Relaxed surfaces of Ge5Si11 (P1)

Miller indices refer to the conventional cell with roughly a = 6.8 Å, b = 10.4 Å, c = 10.4 Å, alpha = 81.8°, beta = 83.7°, gamma = 70.9°. A slab's termination, or an adsorbate's site, needn't be the most stable one. Unless it was free, the lattice is the bulk crystal's, which may come from another functional.

A (031) slab (40 Ge and 88 Si atoms), relaxed in r2SCAN with the first 64 atoms held:
128
Lattice="6.746 0 0 -0.0022 31.1561 0 0 0 24.2862" pbc="T T F"
Ge 1.104 5.796 10.147
Si 1.106 9.738 10.141
Si 4.52 11.649 10.142
Ge 4.472 15.533 10.142
Si 4.517 19.502 10.13
Si 4.466 23.301 10.142
Ge 1.14 25.29 10.136
Si 1.12 1.906 10.159
Ge 4.475 3.858 10.198
Si 4.53 7.8 10.151
Si 1.084 13.629 10.152
Si 1.146 17.507 10.16
Si 1.103 21.428 10.179
Ge 4.481 27.301 10.181
Si 1.122 29.22 10.186
Si 4.491 31.149 10.162
Si 5.594 5.845 10.933
Ge 2.266 7.799 10.947
Si 5.633 9.732 10.949
Si 2.208 15.553 10.92
Ge 5.629 17.542 10.925
Ge 5.582 25.263 10.942
Si 2.216 27.278 10.939
Si 5.637 1.901 10.962
Si 2.206 3.835 10.976
Ge 2.25 11.686 10.953
Si 5.613 13.574 10.955
Ge 2.26 19.474 10.961
Si 5.622 21.412 10.964
Si 2.255 23.326 10.967
Si 5.641 29.247 10.971
Si 2.255 31.145 10.958
Si 2.23 0.002 13.321
Si 5.645 1.912 13.322
Si 2.209 3.892 13.332
Ge 5.596 5.796 13.322
Si 2.271 7.77 13.34
Si 5.642 9.765 13.31
Si 5.591 13.565 13.322
Ge 2.265 15.554 13.316
Si 5.615 21.413 13.342
Si 2.242 23.326 13.339
Ge 2.226 27.216 13.326
Si 5.652 29.219 13.331
Si 2.228 11.692 13.359
Ge 5.606 17.565 13.36
Si 2.247 19.483 13.366
Ge 5.597 25.278 13.378
Ge 3.375 1.949 14.133
Si 6.738 3.837 14.135
Si 3.333 5.817 14.1
Ge 0.008 7.805 14.105
Ge 3.385 9.738 14.141
Si 0.001 11.676 14.144
Si 3.38 13.59 14.147
Ge 6.706 15.527 14.122
Si 3.341 17.541 14.119
Si 3.379 21.408 14.138
Si 0.014 23.32 14.142
Si 6.716 27.264 14.113
Ge 3.388 29.219 14.127
Si 0.01 31.152 14.129
Si 0.02 19.511 14.151
Si 3.329 25.254 14.156
Ge 0.105 3.805 6.487
Ge 6.742 15.492 6.459
Ge 3.41 25.159 6.486
Si 0.022 0.065 6.636
Si 3.372 9.722 6.628
Si 3.458 21.422 6.616
Ge 3.361 5.863 7.428
Si 0.007 7.785 7.431
Ge 3.358 13.597 7.376
Si 3.428 17.521 7.404
Si 0.066 27.221 7.44
Si 3.311 1.884 7.531
Si 6.744 11.624 7.481
Si -0.001 19.467 7.499
Si 6.686 23.365 7.514
Si 3.444 29.218 7.475
Ge 4.648 3.828 7.662
Si 1.014 5.713 7.711
Si 1.275 9.704 7.749
Si 4.639 15.566 7.694
Ge 1.082 17.379 7.703
Si 4.441 19.586 7.75
Ge 1.293 21.432 7.711
Si 1.27 25.259 7.666
Ge 4.46 27.1 7.651
Ge 1.087 29.338 7.738
Si 4.676 0.012 7.762
Si 1.004 1.91 7.775
Si 4.459 7.946 7.763
Si 4.443 11.511 7.759
Si 1.015 13.69 7.773
Si 4.38 23.292 7.761
Si 0.046 3.944 16.521
Ge 3.222 5.812 16.549
Si 6.656 11.784 16.536
Si 3.27 13.452 16.547
Si 6.597 19.492 16.547
Si 3.487 21.418 16.515
Si 6.604 23.299 16.544
Si 3.403 25.181 16.539
Si 6.689 31.04 16.522
Si 3.408 1.788 16.592
Ge 0.046 7.684 16.622
Si 3.404 9.88 16.603
Ge 3.407 17.608 16.557
Ge 0.013 27.359 16.563
Si 3.3 29.313 16.577
Si 1.091 1.878 16.736
Ge 0.011 15.396 16.653
Si 1.177 21.393 16.735
Si 1.087 25.252 16.726
Si 4.388 27.282 16.74
Si 4.49 3.824 16.802
Si 4.445 7.824 16.846
Si 1.084 9.803 16.791
Si 4.391 15.462 16.787
Si 1.051 17.517 16.779
Si 4.52 11.717 17.556
Si 1.15 13.498 17.614
Ge 4.46 23.319 17.722
Ge 1.146 29.27 17.707
Ge 4.544 31.098 17.675
Ge 1.075 5.749 17.835
Ge 4.468 19.536 17.753

A (01-1) slab (20 Ge and 44 Si atoms), relaxed in r2SCAN with the first 24 atoms held:
64
Lattice="6.746 0 0 2.2496 14.9153 0 0 0 25.9764" pbc="T T F"
Si 6.707 2.045 10.686
Ge 5.64 5.768 10.73
Si 4.507 9.477 10.717
Si 3.382 13.182 10.697
Ge 0.018 0.002 11.937
Si 3.369 11.16 11.935
Si 5.645 3.713 11.954
Si 4.48 7.469 11.962
Si 7.887 10.472 12.35
Ge 6.709 14.216 12.335
Ge 3.382 3.079 12.384
Si 2.262 6.777 12.379
Si 2.27 4.781 13.64
Si 7.894 8.465 13.592
Ge 6.725 12.146 13.62
Ge 3.359 1.014 13.675
Ge 5.624 7.793 14.047
Si 4.456 11.47 14.007
Si 1.093 0.355 14.052
Ge 6.759 4.057 14.051
Ge 3.353 13.202 15.245
Si 6.746 2.011 15.315
Si 5.602 5.745 15.309
Si 4.458 9.492 15.286
Ge 1.389 3.739 6.88
Ge 6.697 8.842 6.893
Ge 3.239 11.102 7.126
Ge 8.778 14.829 7.163
Si 1.58 1.368 7.571
Si 5.528 10.9 7.617
Si 5.994 3.72 7.811
Si 4.87 7.713 7.84
Ge 4.522 5.452 8.523
Si 5.547 1.611 8.616
Si 2.352 12.853 8.599
Si 3.304 9.198 8.655
Si 3.336 0.965 9.039
Si 2.236 4.735 8.967
Si 7.829 8.5 9.069
Si 6.847 12.188 9.057
Si 1.16 6.447 10.25
Si 5.593 13.837 10.228
Ge 2.229 2.729 10.29
Si 6.751 10.156 10.34
Si 3.366 5.061 15.685
Si 2.243 8.783 15.716
Si 7.834 12.538 15.677
Si 4.518 1.394 15.762
Si 2.307 6.747 16.932
Si 6.821 14.266 16.931
Si 3.251 3.012 16.963
Ge 7.82 10.524 16.988
Si 6.838 6.044 17.343
Si 1.003 2.342 17.419
Si 5.514 9.816 17.388
Ge 4.582 13.643 17.434
Ge 5.231 7.572 18.186
Si 4.072 11.484 18.187
Si 4.54 4.304 18.403
Si 8.526 13.876 18.456
Si 6.78 4.114 18.685
Si 1.252 0.406 18.815
Ge 3.377 6.368 19.149
Ge 1.943 11.504 19.167

A (001) slab (40 Ge and 88 Si atoms), relaxed in r2SCAN with the first 76 atoms held:
128
Lattice="10.3042 0 0 4.4181 12.7482 0 0 0 34.2514" pbc="T T F"
Si 5.186 4.172 11.356
Si 7.395 10.547 11.356
Si 6.638 6.026 11.529
Si 8.847 12.4 11.529
Si 8.842 5.269 12.004
Si 11.051 11.644 12.004
Si 8.101 0.753 12.168
Si 10.311 7.127 12.168
Si 10.3 0.019 12.627
Si 12.509 6.393 12.627
Si 1.469 1.856 12.794
Si 3.678 8.23 12.794
Si 3.658 1.089 13.234
Si 5.867 7.463 13.234
Ge 5.162 2.956 13.428
Ge 7.371 9.33 13.428
Si 7.394 2.197 13.899
Si 9.603 8.571 13.899
Si 8.855 4.047 14.029
Si 11.064 10.421 14.029
Si 11.031 3.282 14.529
Si 13.24 9.656 14.529
Ge 2.205 5.165 14.688
Ge 4.414 11.539 14.688
Si 4.413 4.395 15.195
Si 6.622 10.769 15.195
Ge 5.869 6.285 15.314
Ge 8.078 12.659 15.314
Ge 8.136 5.524 15.778
Ge 10.345 11.898 15.778
Si 7.366 1.049 15.953
Si 9.575 7.423 15.953
Ge 9.561 0.278 16.491
Ge 11.77 6.652 16.491
Si 11.037 2.154 16.6
Si 13.246 8.528 16.6
Ge 2.935 1.388 17.126
Ge 5.144 7.762 17.126
Si 4.4 3.276 17.261
Si 6.609 9.65 17.261
Ge 6.599 2.453 17.74
Ge 8.808 8.827 17.74
Ge 8.095 4.374 17.927
Ge 10.304 10.748 17.927
Ge 10.348 3.576 18.4
Ge 12.557 9.95 18.4
Si 11.807 5.472 18.579
Si 14.016 11.846 18.579
Si 3.693 4.71 18.993
Si 5.902 11.084 18.993
Si 2.944 0.177 19.207
Si 5.153 6.551 19.207
Si 7.349 5.813 19.689
Si 9.558 12.187 19.689
Si 6.633 1.262 19.83
Si 8.842 7.636 19.83
Si 8.832 0.513 20.305
Si 11.041 6.887 20.305
Si 10.305 2.361 20.471
Si 12.514 8.735 20.471
Si 2.185 1.596 20.931
Si 4.394 7.97 20.931
Ge 3.686 3.479 21.057
Ge 5.895 9.853 21.057
Si 5.922 2.727 21.532
Si 8.131 9.101 21.532
Si 7.375 4.581 21.705
Si 9.584 10.955 21.705
Si 9.579 3.824 22.18
Si 11.788 10.198 22.18
Si 11.047 5.682 22.343
Si 13.256 12.056 22.343
Si 2.941 4.948 22.803
Si 5.15 11.322 22.803
Si 2.205 0.411 22.97
Si 4.414 6.785 22.97
Ge 3.854 9.562 7.1
Ge 8.087 9.917 7.312
Si 3.125 3.914 7.419
Ge 7.145 5.929 7.463
Si 5.816 10.779 7.769
Ge 9.389 4.742 7.864
Ge 5.39 4.252 7.994
Ge 9.675 11.695 8.13
Ge 12.19 11.159 8.153
Si 0.963 0.118 8.657
Si 8.983 0.354 8.845
Si 2.82 5.932 8.777
Si 10.805 6.391 8.779
Si 2.491 1.966 8.931
Si 4.243 7.926 8.952
Si 6.486 7.188 9.44
Si 4.535 0.85 9.486
Si 8.014 9.036 9.632
Si 5.984 2.675 9.66
Si 10.224 8.277 10.088
Si 8.196 2.081 10.17
Si 9.677 3.952 10.22
Si 11.743 10.117 10.329
Si 3.632 9.359 10.733
Si 1.503 3.059 10.781
Ge 5.139 11.323 10.804
Ge 2.958 4.929 10.949
Si 8.784 12.319 23.424
Si 6.592 5.977 23.461
Ge 5.854 1.472 23.6
Ge 8.144 7.897 23.649
Si 8.094 0.747 24.115
Si 10.397 7.146 24.118
Si 9.438 2.673 24.262
Si 11.897 8.996 24.264
Si 1.327 1.888 24.65
Ge 2.888 3.639 24.797
Si 3.772 8.096 24.793
Ge 5.144 10.129 24.925
Si 7.507 9.798 24.987
Si 4.939 2.659 25.462
Ge 8.684 4.591 25.636
Ge 6.145 4.864 25.665
Ge 9.089 11.416 25.698
Si 13.009 11.922 25.792
Ge 2.302 5.592 26.104
Si 1.932 0.411 26.308
Ge 11.312 10.289 26.257
Si 10.273 6.327 26.359
Si 4.353 6.637 26.645
Ge 4.168 0.785 27.09
Ge 4.718 11.475 27.063

A (010) slab (20 Ge and 44 Si atoms), relaxed in r2SCAN with the first 36 atoms held:
64
Lattice="6.746 0 0 -1.1247 10.2426 0 0 0 33.3361" pbc="T T F"
Ge 2.266 5.439 11.297
Si 4.52 9.349 11.727
Si 5.633 7.277 11.899
Si 2.209 0.985 12.351
Ge 2.25 9.132 12.509
Ge 5.596 2.798 12.933
Si -0.008 0.684 13.097
Si 2.271 4.669 13.562
Si 3.333 2.576 13.678
Si 5.642 6.575 14.153
Ge 0.008 4.465 14.301
Si 2.228 8.391 14.798
Ge 3.385 6.291 14.935
Si 5.591 10.183 15.344
Si 0.001 8.132 15.539
Ge 3.389 1.833 15.956
Si 3.38 9.95 16.137
Ge -0.015 3.731 16.623
Ge 1.085 1.557 16.714
Si 3.372 5.553 17.224
Si 4.465 3.473 17.336
Si -0.006 7.394 17.8
Si 1.145 5.335 17.978
Si 3.367 9.214 18.39
Si 4.504 7.143 18.555
Ge 1.101 0.815 19.034
Si 1.139 8.959 19.152
Ge 4.475 2.673 19.586
Si 5.578 0.551 19.766
Si 1.156 4.576 20.213
Si 2.219 2.475 20.349
Si 4.477 6.422 20.805
Ge 5.638 4.328 20.97
Si 1.146 8.238 21.4
Si 2.259 6.166 21.571
Si 4.456 10.117 22.023
Ge 3.791 4.057 7.196
Si 0.204 6.531 7.3
Si 1.691 4.885 8.045
Si 4.738 6.15 8.237
Si 3.507 8.137 8.555
Si 1.183 8.086 8.768
Si 0.046 10.15 8.988
Ge 4.394 2.124 9.117
Si 4.488 10.114 9.393
Ge 1.045 3.691 9.954
Si 2.252 1.632 10.101
Si 4.539 5.685 10.559
Si 5.535 3.545 10.684
Si 1.104 7.541 11.115
Ge 5.622 8.015 22.187
Ge 2.264 1.733 22.604
Si 2.235 9.819 22.748
Si 5.605 3.593 23.241
Si -0.011 1.543 23.297
Si 2.285 5.427 23.907
Ge 3.45 3.173 24.214
Ge -0.041 5.312 24.475
Si 5.57 7.459 24.592
Si 3.251 7.416 24.752
Si 2.016 9.388 25.083
Ge 6.16 0.44 25.311
Ge 4.003 1.283 26.145
Si -0.176 9 26.067

A (100) slab (20 Ge and 44 Si atoms), relaxed in r2SCAN with the first 32 atoms held:
64
Lattice="10.3042 0 0 -1.4725 10.1977 0 0 0 24.2888" pbc="T T F"
Ge 5.927 0.877 10.149
Si -0.002 5.928 10.139
Si 7.357 8.512 10.13
Si 9.608 2.134 10.16
Si 2.944 3.366 10.155
Ge 6.643 4.691 10.188
Si 3.702 7.216 10.186
Si 0.728 9.788 10.153
Si 8.157 0.432 10.912
Si 5.13 2.986 10.935
Si 5.898 6.844 10.933
Si 1.487 1.691 10.966
Si 8.877 4.242 10.962
Ge 2.212 5.507 10.969
Ge -0.737 8.067 10.962
Ge 2.936 9.339 10.978
Ge 8.142 0.403 13.31
Si 1.481 1.695 13.339
Ge 5.122 2.941 13.324
Si 8.887 4.29 13.322
Ge 5.925 6.83 13.327
Si 2.175 5.528 13.374
Si -0.704 8.086 13.372
Si 2.937 9.335 13.378
Ge 7.402 2.583 14.108
Si 0.748 3.812 14.138
Si 8.151 6.388 14.132
Si 5.141 8.944 14.121
Si 3.653 1.235 14.155
Ge 4.394 5.111 14.157
Si 1.477 7.644 14.153
Si -1.422 10.195 14.152
Ge 4.288 5.073 6.527
Ge 5.153 8.921 6.495
Si 0.783 3.819 6.665
Si 10.281 0.039 7.418
Si 3.698 1.362 7.496
Ge 7.388 2.558 7.45
Si 8.141 6.435 7.473
Si 1.502 7.615 7.514
Si 5.919 0.717 7.709
Ge 6.472 4.774 7.666
Si 0.06 5.809 7.75
Ge 3.803 7.209 7.733
Si 7.247 8.561 7.733
Si 9.718 2.255 7.783
Si 2.87 3.512 7.769
Si 0.743 9.788 7.757
Si 0.015 0.156 16.542
Si 3.71 1.242 16.545
Si 0.597 3.834 16.526
Si 8.267 6.366 16.522
Si 1.523 7.5 16.533
Ge 7.566 2.576 16.642
Si 4.395 5.262 16.604
Ge 5.113 8.821 16.568
Si 6.639 4.741 16.835
Si 7.445 8.519 16.766
Si 0.752 9.67 16.774
Si 5.965 0.871 16.891
Ge 2.909 3.446 16.866
Si 9.706 2.143 17.694
Ge 0.05 5.923 17.683
Ge 3.615 7.243 17.801

A (113) slab (40 Ge and 88 Si atoms), relaxed in r2SCAN with the first 64 atoms held:
128
Lattice="10.3042 0 0 -2.9408 20.3965 0 0 0 24.3018" pbc="T T F"
Si 6.646 4.63 10.147
Ge 3.66 7.21 10.144
Si 7.366 8.515 10.13
Si 0.733 9.795 10.14
Si 5.892 0.846 10.177
Si 9.564 2.115 10.17
Ge 2.953 3.384 10.17
Ge -0.004 5.927 10.161
Si 4.4 11.098 10.153
Ge 8.095 12.382 10.182
Si 1.503 13.658 10.199
Si 5.153 14.907 10.206
Si -1.462 16.158 10.204
Si 2.21 17.43 10.211
Ge 5.895 18.692 10.162
Si -0.721 19.97 10.173
Si 8.091 0.439 10.942
Si 1.449 1.669 10.934
Ge 5.927 6.782 10.926
Si 3.693 13.205 10.939
Si -2.173 18.277 10.948
Si 5.185 2.961 10.958
Si 8.822 4.215 10.962
Si 2.204 5.513 10.985
Ge -0.743 8.115 10.982
Ge 2.935 9.394 10.978
Ge 6.599 10.624 10.978
Ge 0.044 11.926 10.99
Si 7.349 14.508 10.992
Si 0.737 15.746 10.989
Si 4.394 16.997 10.992
Si 1.483 19.551 10.963
Ge 8.091 0.403 13.341
Ge 1.451 1.686 13.324
Si 5.157 2.991 13.31
Si 8.828 4.271 13.32
Si 2.191 5.573 13.333
Ge 3.686 13.167 13.342
Si 1.496 19.502 13.327
Ge 5.886 6.857 13.362
Si -0.706 8.134 13.379
Si 2.944 9.383 13.386
Si 6.633 10.634 13.384
Si 0 11.906 13.391
Si 7.375 14.446 13.353
Si 0.743 15.718 13.357
Si 4.414 16.987 13.35
Ge -2.197 18.256 13.35
Ge 3.717 1.258 14.106
Si 1.484 7.681 14.119
Si 5.922 12.753 14.128
Si -0.726 14.027 14.143
Si 2.941 15.312 14.122
Si 6.604 16.541 14.114
Si 0.035 17.833 14.138
Si 3.672 19.087 14.142
Ge 7.352 2.591 14.162
Ge 0.726 3.87 14.158
Ge 4.39 5.099 14.158
Ge 8.139 6.402 14.17
Si 5.14 8.984 14.172
Si -1.472 10.222 14.169
Si 2.185 11.473 14.172
Si 7.358 20.385 14.165
Ge 2.218 11.433 6.547
Ge 5.749 12.703 6.493
Ge -0.022 17.969 6.504
Ge 0.729 3.866 6.571
Si 3.639 19.229 6.644
Si 4.419 5.061 6.813
Si 8.083 6.341 6.772
Si 10.266 0.084 7.532
Si 1.397 7.598 7.535
Ge 5.097 8.966 7.465
Si 8.836 10.142 7.507
Si -0.803 14.051 7.479
Si 2.856 15.438 7.546
Si 6.539 16.669 7.499
Si 3.639 1.379 7.561
Si 7.312 2.632 7.59
Si 2.866 3.551 7.713
Si 6.57 4.812 7.736
Si -0.112 5.854 7.708
Si 3.658 7.086 7.683
Si 7.384 8.356 7.742
Ge 7.912 12.319 7.668
Ge 1.484 13.517 7.747
Ge 2.136 17.67 7.743
Si 5.71 18.824 7.698
Si 5.893 0.796 7.792
Si 9.609 2.291 7.774
Si 0.817 9.843 7.769
Si 4.317 11.18 7.779
Ge 5.124 14.792 7.755
Ge -1.437 16.321 7.757
Si -0.726 19.945 7.786
Si -0.727 14.124 16.526
Si 0.073 17.713 16.516
Si 3.734 18.989 16.508
Si 7.232 20.328 16.543
Ge 3.639 1.481 16.639
Si 7.357 2.757 16.621
Si 0.889 3.834 16.616
Si 4.476 4.982 16.614
Si 7.982 6.282 16.632
Ge 1.447 7.77 16.576
Si 5.115 9.039 16.565
Si -1.314 10.151 16.568
Si 2.263 11.304 16.572
Ge 5.808 12.608 16.584
Ge 2.898 15.405 16.58
Ge 6.739 16.674 16.565
Si 1.505 13.484 16.737
Ge 5.966 0.834 16.823
Si 9.598 2.167 16.822
Si 3.738 7.172 16.792
Si 8.151 12.304 16.775
Si 5.209 14.897 16.754
Ge -0.736 19.93 16.788
Si -0.037 5.943 16.861
Si 7.365 8.51 16.875
Si 2.959 3.524 17.722
Si 6.58 4.71 17.693
Si 0.762 9.818 17.67
Si 4.355 11 17.674
Ge -1.407 16.161 17.708
Ge 2.187 17.529 17.712
Ge 5.83 18.714 17.713

A (12-2) slab (40 Ge and 88 Si atoms), relaxed in r2SCAN with the first 64 atoms held:
128
Lattice="14.0432 0 0 4.3201 14.9673 0 0 0 24.3304" pbc="T T F"
Si 11.885 0.657 10.144
Si 4.866 12.76 10.143
Ge 8.657 13.725 10.13
Si 12.463 14.686 10.132
Si 1.622 1.599 10.168
Si 5.392 2.538 10.165
Ge 9.184 3.433 10.196
Si 12.971 4.381 10.191
Si 2.699 5.318 10.189
Si 6.472 6.246 10.194
Ge 10.261 7.186 10.203
Si 14.047 8.112 10.241
Ge 3.768 9.046 10.208
Ge 7.541 9.959 10.201
Si 11.36 10.883 10.187
Si 15.132 11.824 10.176
Si 13.507 2.197 10.915
Ge 12.966 12.484 10.937
Ge 16.747 13.414 10.934
Ge 5.983 0.351 10.961
Si 9.749 1.228 10.966
Si 3.242 3.143 10.952
Si 6.992 4.078 10.965
Si 10.835 4.992 10.993
Si 14.591 5.932 10.981
Si 4.325 6.842 10.975
Si 8.074 7.775 11.012
Si 11.906 8.747 11.006
Si 15.639 9.676 11.01
Si 5.386 10.629 10.984
Ge 9.215 11.526 11.021
Ge 6.453 14.355 10.969
Si 9.728 1.223 13.323
Ge 13.519 2.188 13.309
Si 3.281 3.149 13.312
Si 7.023 4.086 13.323
Si 10.803 5.029 13.348
Si 14.574 5.968 13.345
Si 5.951 0.286 13.355
Ge 4.322 6.863 13.375
Si 8.109 7.811 13.371
Si 11.881 8.748 13.369
Si 15.653 9.676 13.374
Ge 5.4 10.616 13.383
Si 9.186 11.542 13.42
Ge 12.95 12.476 13.388
Ge 16.723 13.389 13.381
Si 6.499 14.313 13.367
Ge 3.784 0.947 14.117
Ge 7.565 1.877 14.114
Ge 11.314 2.818 14.149
Ge 1.121 3.781 14.141
Si 4.888 4.658 14.145
Si 8.646 5.627 14.094
Si 12.423 6.573 14.132
Si 16.174 7.508 14.145
Si 5.973 8.422 14.172
Si 9.729 9.362 14.161
Si 13.507 10.272 14.155
Si 17.256 11.205 14.192
Si 7.044 12.177 14.186
Si 10.778 13.106 14.19
Si 14.567 14.059 14.164
Ge 4.354 14.956 14.201
Ge 13.526 10.309 6.444
Ge 8.611 5.567 6.549
Ge 0.05 0.025 6.635
Ge 1.079 3.709 6.6
Si 6.966 12.248 6.608
Si 7.564 1.922 6.686
Si 2.147 7.41 7.393
Si 3.322 11.386 7.418
Si 10.774 13.165 7.389
Si 4.854 4.668 7.539
Ge 12.371 6.512 7.508
Si 6.009 8.378 7.466
Si 9.741 9.348 7.464
Si 14.554 14.119 7.546
Si 3.736 0.98 7.572
Si 11.26 2.817 7.57
Si 9.037 3.46 7.743
Ge 3.777 9.085 7.685
Ge 7.539 10.153 7.667
Ge 11.472 10.926 7.744
Ge 15.058 11.814 7.737
Si 8.531 13.674 7.675
Si 12.356 14.835 7.744
Si 11.999 0.632 7.75
Si 1.515 1.612 7.788
Si 5.526 2.46 7.763
Si 13.061 4.27 7.804
Si 2.609 5.184 7.811
Si 6.605 6.166 7.8
Si 10.089 7.077 7.759
Ge 14.025 8.254 7.789
Si 5.009 12.923 7.766
Si 4.695 4.681 16.528
Ge 8.844 5.56 16.547
Si 12.298 6.607 16.521
Si 2.199 7.36 16.535
Si 9.74 9.228 16.541
Ge 7.648 1.947 16.621
Si 11.197 2.807 16.594
Si 1.199 3.811 16.57
Si 5.916 8.445 16.56
Ge 13.598 10.391 16.61
Si 17.231 11.357 16.575
Si 6.974 12.27 16.576
Si 10.62 13.103 16.577
Ge 14.598 13.881 16.634
Ge 3.776 0.752 16.666
Si 4.333 14.791 16.669
Si 5.358 2.486 16.835
Si 14.057 8.084 16.755
Si 3.706 9.105 16.789
Si 7.577 10.042 16.776
Si 11.888 0.617 16.851
Si 1.559 1.535 16.859
Ge 12.956 4.352 16.86
Ge 6.519 6.164 16.866
Si 11.298 10.908 16.857
Si 12.356 14.606 16.888
Si 4.865 12.69 17.593
Si 15.2 11.816 17.742
Si 8.595 13.604 17.709
Ge 2.71 5.308 17.794
Ge 10.281 7.196 17.776
Ge 9.207 3.45 17.855

A (12-2) slab (40 Ge and 88 Si atoms), relaxed in r2SCAN with the first 64 atoms held:
128
Lattice="14.0432 0 0 4.3201 14.9673 0 0 0 24.3304" pbc="T T F"
Si 11.885 0.657 10.144
Si 4.866 12.76 10.143
Ge 8.657 13.725 10.13
Si 12.463 14.686 10.132
Si 1.622 1.599 10.168
Si 5.392 2.538 10.165
Ge 9.184 3.433 10.196
Si 12.971 4.381 10.191
Si 2.699 5.318 10.189
Si 6.472 6.246 10.194
Ge 10.261 7.186 10.203
Si 14.047 8.112 10.241
Ge 3.768 9.046 10.208
Ge 7.541 9.959 10.201
Si 11.36 10.883 10.187
Si 15.132 11.824 10.176
Si 13.507 2.197 10.915
Ge 12.966 12.484 10.937
Ge 16.747 13.414 10.934
Ge 5.983 0.351 10.961
Si 9.749 1.228 10.966
Si 3.242 3.143 10.952
Si 6.992 4.078 10.965
Si 10.835 4.992 10.993
Si 14.591 5.932 10.981
Si 4.325 6.842 10.975
Si 8.074 7.775 11.012
Si 11.906 8.747 11.006
Si 15.639 9.676 11.01
Si 5.386 10.629 10.984
Ge 9.215 11.526 11.021
Ge 6.453 14.355 10.969
Si 9.728 1.223 13.323
Ge 13.519 2.188 13.309
Si 3.281 3.149 13.312
Si 7.023 4.086 13.323
Si 10.803 5.029 13.348
Si 14.574 5.968 13.345
Si 5.951 0.286 13.355
Ge 4.322 6.863 13.375
Si 8.109 7.811 13.371
Si 11.881 8.748 13.369
Si 15.653 9.676 13.374
Ge 5.4 10.616 13.383
Si 9.186 11.542 13.42
Ge 12.95 12.476 13.388
Ge 16.723 13.389 13.381
Si 6.499 14.313 13.367
Ge 3.784 0.947 14.117
Ge 7.565 1.877 14.114
Ge 11.314 2.818 14.149
Ge 1.121 3.781 14.141
Si 4.888 4.658 14.145
Si 8.646 5.627 14.094
Si 12.423 6.573 14.132
Si 16.174 7.508 14.145
Si 5.973 8.422 14.172
Si 9.729 9.362 14.161
Si 13.507 10.272 14.155
Si 17.256 11.205 14.192
Si 7.044 12.177 14.186
Si 10.778 13.106 14.19
Si 14.567 14.059 14.164
Ge 4.354 14.956 14.201
Ge 13.514 10.256 6.48
Ge 0.018 0.022 6.642
Ge 8.577 5.576 6.555
Si 6.933 12.246 6.609
Si 7.53 1.926 6.696
Ge 1.087 3.748 6.675
Si 16.144 7.389 6.701
Si 10.742 13.157 7.445
Si 5.913 8.394 7.523
Si 9.698 9.348 7.487
Si 3.318 11.319 7.505
Si 14.535 14.111 7.549
Si 3.702 0.989 7.575
Si 11.231 2.836 7.583
Si 4.769 4.694 7.611
Ge 12.379 6.571 7.553
Si 9.005 3.468 7.737
Ge 3.632 8.971 7.675
Ge 7.489 10.147 7.664
Ge 11.454 10.911 7.75
Ge 15.046 11.8 7.73
Si 8.496 13.677 7.669
Si 12.334 14.833 7.743
Si 11.969 0.643 7.756
Si 1.484 1.615 7.784
Si 5.489 2.481 7.771
Si 13.029 4.299 7.802
Si 2.554 5.347 7.805
Si 6.563 6.178 7.802
Si 10.071 7.076 7.757
Ge 14.145 8.209 7.786
Si 4.973 12.915 7.764
Si 4.707 4.695 16.529
Ge 8.85 5.569 16.544
Si 12.304 6.619 16.523
Si 2.206 7.375 16.535
Si 9.747 9.241 16.542
Ge 7.66 1.959 16.623
Si 11.207 2.822 16.593
Si 1.211 3.821 16.576
Si 5.922 8.461 16.562
Ge 13.608 10.401 16.612
Si 17.24 11.369 16.578
Si 6.989 12.293 16.581
Si 10.622 13.119 16.578
Ge 14.607 13.893 16.628
Ge 3.789 0.763 16.663
Si 4.342 14.815 16.667
Si 5.371 2.499 16.845
Si 14.063 8.093 16.786
Si 3.712 9.121 16.816
Si 7.585 10.063 16.782
Si 11.309 10.923 16.845
Si 11.896 0.634 16.864
Si 1.575 1.551 16.884
Ge 12.97 4.367 16.864
Ge 6.531 6.181 16.868
Si 12.366 14.617 16.884
Si 4.875 12.711 17.578
Si 15.207 11.83 17.741
Si 8.606 13.621 17.728
Ge 2.719 5.323 17.793
Ge 10.284 7.204 17.775
Ge 9.218 3.464 17.856

A (011) slab (20 Ge and 44 Si atoms), relaxed in r2SCAN with the first 28 atoms held:
64
Lattice="6.746 0 0 2.2471 13.3019 0 0 0 28.7043" pbc="T T F"
Si 5.59 5.901 11.299
Ge 6.746 12.546 11.318
Ge 4.514 3.771 11.544
Si 5.602 10.447 11.536
Si 3.384 10.829 12.249
Ge 2.21 4.133 12.265
Si 1.094 2.027 12.5
Si 2.28 8.75 12.472
Si 5.629 2.444 13.214
Ge 6.762 9.13 13.172
Si 4.477 0.4 13.429
Ge 5.6 6.987 13.426
Si 2.25 0.761 14.125
Si 3.344 7.406 14.093
Si 3.392 11.986 14.306
Ge 2.225 5.31 14.398
Ge 7.881 12.359 15.05
Si 6.703 5.662 15.093
Si 5.616 3.577 15.296
Si 6.768 10.248 15.287
Ge 4.504 10.645 15.942
Si 3.388 3.956 16.005
Si 2.243 1.898 16.214
Ge 3.347 8.506 16.215
Si 6.753 2.275 16.915
Si 7.829 8.896 16.888
Si 6.705 6.838 17.134
Si 5.621 0.215 17.158
Ge 8.209 13.146 7.106
Ge 4.965 5.849 7.562
Si 4.733 10.681 7.68
Si 6.13 12.485 8.099
Ge 7.412 4.34 8.284
Si 3.157 4.389 8.305
Si 2.492 11.255 8.364
Ge 6.491 1.946 8.643
Si 8.038 9.431 9.174
Si 4.307 2.646 9.435
Si 5.69 9.388 9.415
Si 4.62 7.221 9.606
Si 3.198 0.634 9.745
Si 2.368 7.654 10.314
Si 0.98 0.896 10.435
Ge 1.125 5.513 10.531
Si 2.239 12.053 10.623
Si 3.394 0.643 17.813
Si 4.493 7.212 17.942
Ge 4.573 11.843 18.042
Si 3.417 5.05 18.093
Ge 1.109 5.403 18.695
Si 2.316 12.172 18.713
Ge 7.948 10.085 18.982
Si 6.663 3.312 19.073
Si 4.39 3.66 19.777
Ge 5.776 10.796 19.902
Si 3.267 1.52 19.988
Si 4.738 8.543 20.071
Si 2.414 8.431 20.191
Ge 6.189 0.281 20.524
Ge 1.018 2.168 20.932
Si 1.539 6.401 20.876
Si 5.743 6.603 20.966
Si 6.319 12.934 21.35
Si 3.944 5.244 21.515
